Relaxed structures from a DFT study of C on N's site in BN (F-43m)

They can include metastable forms, forms that only their symmetry keeps from distorting, and reference structures, such as a clean host or a free molecule. Many lattices were held, and may come from another functional. Learned potentials proposed many of the starting structures, and made any amorphous part.

A supercell with the defect (108 B, 1 C and 107 N atoms, charge +1), relaxed in r2SCAN:
216
Lattice="0 10.8294 0 -10.8294 0 0 0 0 10.8294" pbc="T T T"
B -7.22 0.001 0.001
B -3.61 0 -0.001
B -0.003 0.001 0
B -9.024 1.803 0.001
B -5.414 1.802 0
B -1.805 1.805 -0.001
B -7.219 3.6 0.006
B -3.609 3.607 0
B 0 3.61 0
B -9.025 5.414 0
B -5.411 5.403 0.003
B -1.806 5.415 0.001
B -7.221 7.218 0
B -3.609 7.219 0.001
B -0.01 7.22 0.006
B -9.036 9.028 0.003
B -5.415 9.025 0
B -1.807 9.026 0
N -9.928 0.903 0.903
N -6.317 0.902 0.904
N -2.707 0.903 0.902
N -8.122 2.703 0.907
N -4.512 2.707 0.903
N -0.902 2.707 0.902
N -9.928 4.511 0.903
N -6.316 4.511 0.904
N -2.707 4.511 0.903
N -8.122 6.317 0.901
N -4.511 6.319 0.903
N -0.907 6.317 0.907
N -9.929 8.123 0.904
N -6.315 8.124 0.904
N -2.707 8.123 0.904
N -8.12 9.928 0.903
N -4.511 9.928 0.903
N -0.903 9.927 0.903
B -9.029 0.001 1.805
B -5.416 0 1.805
B -7.221 1.804 1.806
B -3.611 1.803 1.804
B -0.003 1.803 1.803
B -9.025 3.609 1.804
B -5.414 3.607 1.805
B -1.806 3.607 1.803
B -7.218 5.415 1.804
B -3.609 5.41 1.805
B 0 5.415 1.804
B -9.024 7.221 1.804
B -5.414 7.218 1.806
B -1.806 7.218 1.806
B -7.221 9.025 1.806
B -3.61 9.023 1.805
B -0.002 9.025 1.805
B -1.807 10.828 1.804
N -8.122 0.903 2.708
N -4.512 0.903 2.707
N -0.903 0.902 2.707
N -9.928 2.707 2.708
N -6.318 2.707 2.709
N -2.707 2.707 2.707
N -8.123 4.512 2.707
N -4.512 4.512 2.707
N -0.902 4.511 2.708
N -9.927 6.316 2.707
N -6.317 6.317 2.706
N -2.706 6.317 2.708
N -8.122 8.122 2.706
N -4.511 8.122 2.707
N -0.902 8.121 2.709
N -9.928 9.927 2.707
N -6.317 9.928 2.707
N -2.707 9.927 2.707
B -7.221 0.001 3.609
B -9.03 1.801 3.606
B -5.416 1.805 3.609
B -1.81 1.8 3.606
B -7.219 3.612 3.607
B -3.613 3.607 3.608
B -0.007 3.603 3.602
B -9.022 5.417 3.604
B -5.413 5.416 3.608
B -1.809 5.409 3.606
B -10.827 7.22 3.607
B -7.216 7.223 3.606
B -3.609 7.219 3.609
B -9.023 9.026 3.608
B -5.414 9.025 3.608
B -1.805 9.023 3.609
B -3.611 10.828 3.609
B -0.003 10.827 3.608
N -9.928 0.903 4.512
N -6.318 0.904 4.512
N -2.708 0.902 4.511
N -8.122 2.71 4.516
N -4.513 2.707 4.512
N -0.903 2.707 4.512
N -9.926 4.513 4.515
N -6.319 4.512 4.512
N -2.707 4.511 4.512
N -8.121 6.318 4.511
N -4.508 6.317 4.508
N -0.899 6.317 4.516
N -9.927 8.12 4.512
N -6.315 8.124 4.508
N -2.706 8.121 4.512
N -8.122 9.931 4.508
N -4.512 9.927 4.511
N -0.902 9.926 4.512
B -5.414 0.001 5.413
B -7.219 1.802 5.416
B -3.612 1.803 5.413
B -0.007 1.795 5.408
B -9.043 3.59 5.396
B -5.415 3.61 5.415
B -1.814 3.602 5.408
B -7.212 5.424 5.406
B -3.611 5.415 5.414
B -0.02 5.396 5.396
B -9.015 7.227 5.406
B -5.408 7.221 5.406
B -1.808 7.22 5.416
B -7.219 9.031 5.406
B -3.609 9.025 5.413
B 0.001 9.024 5.415
B -9.024 10.828 5.414
B -1.807 10.827 5.413
N -8.123 0.902 6.317
N -4.512 0.903 6.316
N -0.903 0.903 6.315
N -9.927 2.709 6.317
N -6.318 2.707 6.317
N -2.707 2.707 6.315
N -8.114 4.527 6.332
N -4.511 4.511 6.316
N -0.9 4.512 6.317
N -9.912 6.325 6.332
N -6.302 6.321 6.301
N -2.708 6.316 6.317
N -8.118 8.138 6.301
N -4.51 8.123 6.315
N -0.903 8.121 6.317
N -9.928 9.928 6.316
N -6.316 9.929 6.315
N -2.707 9.927 6.316
B -9.112 5.327 7.139
B -3.608 0.001 7.218
B -9.022 1.798 7.221
B -5.413 1.803 7.22
B -1.809 1.801 7.216
B -7.212 3.599 7.228
B -3.611 3.609 7.219
B -0.021 3.589 7.205
B -5.414 5.415 7.219
B -1.812 5.417 7.221
B -7.216 7.223 7.18
B -3.611 7.222 7.219
B -0.011 7.227 7.228
B -9.024 9.025 7.219
B -5.409 9.03 7.212
B -1.807 9.027 7.22
B -7.218 10.828 7.219
B -0.001 10.828 7.219
N -9.927 0.902 8.121
N -6.317 0.902 8.122
N -2.706 0.903 8.121
N -8.122 2.705 8.122
N -4.508 2.703 8.122
N -0.901 2.709 8.12
N -9.916 4.523 8.126
N -6.302 4.494 8.125
N -2.708 4.512 8.121
N -4.513 6.317 8.122
N -0.904 6.318 8.122
N -9.945 8.137 8.125
N -6.301 8.138 8.131
N -2.708 8.123 8.122
N -8.122 9.926 8.122
N -4.51 9.93 8.122
N -0.907 9.931 8.122
C -8.041 6.398 8.2
B -5.412 0.001 9.023
B -1.806 0.002 9.023
B -10.828 1.802 9.025
B -7.216 1.8 9.027
B -3.608 1.803 9.023
B -9.017 3.599 9.031
B -5.407 3.599 9.025
B -1.807 3.611 9.025
B -7.221 5.365 9.022
B -3.611 5.415 9.026
B -0.011 5.422 9.031
B -9.075 7.218 9.022
B -5.414 7.22 9.023
B -1.81 7.223 9.027
B -7.219 9.026 9.023
B -3.609 9.027 9.023
B -0.01 9.032 9.025
B -9.024 10.828 9.026
N -8.122 0.902 9.928
N -4.511 0.902 9.927
N -0.902 0.904 9.926
N -9.927 2.707 9.925
N -6.315 2.703 9.929
N -2.706 2.707 9.926
N -8.119 4.495 9.941
N -4.511 4.51 9.928
N -0.903 4.512 9.925
N -9.944 6.32 9.941
N -6.306 6.328 9.938
N -2.708 6.317 9.928
N -8.111 8.134 9.938
N -4.509 8.125 9.929
N -0.907 8.124 9.929
N -9.929 9.929 9.928
N -6.314 9.93 9.929
N -2.707 9.929 9.927
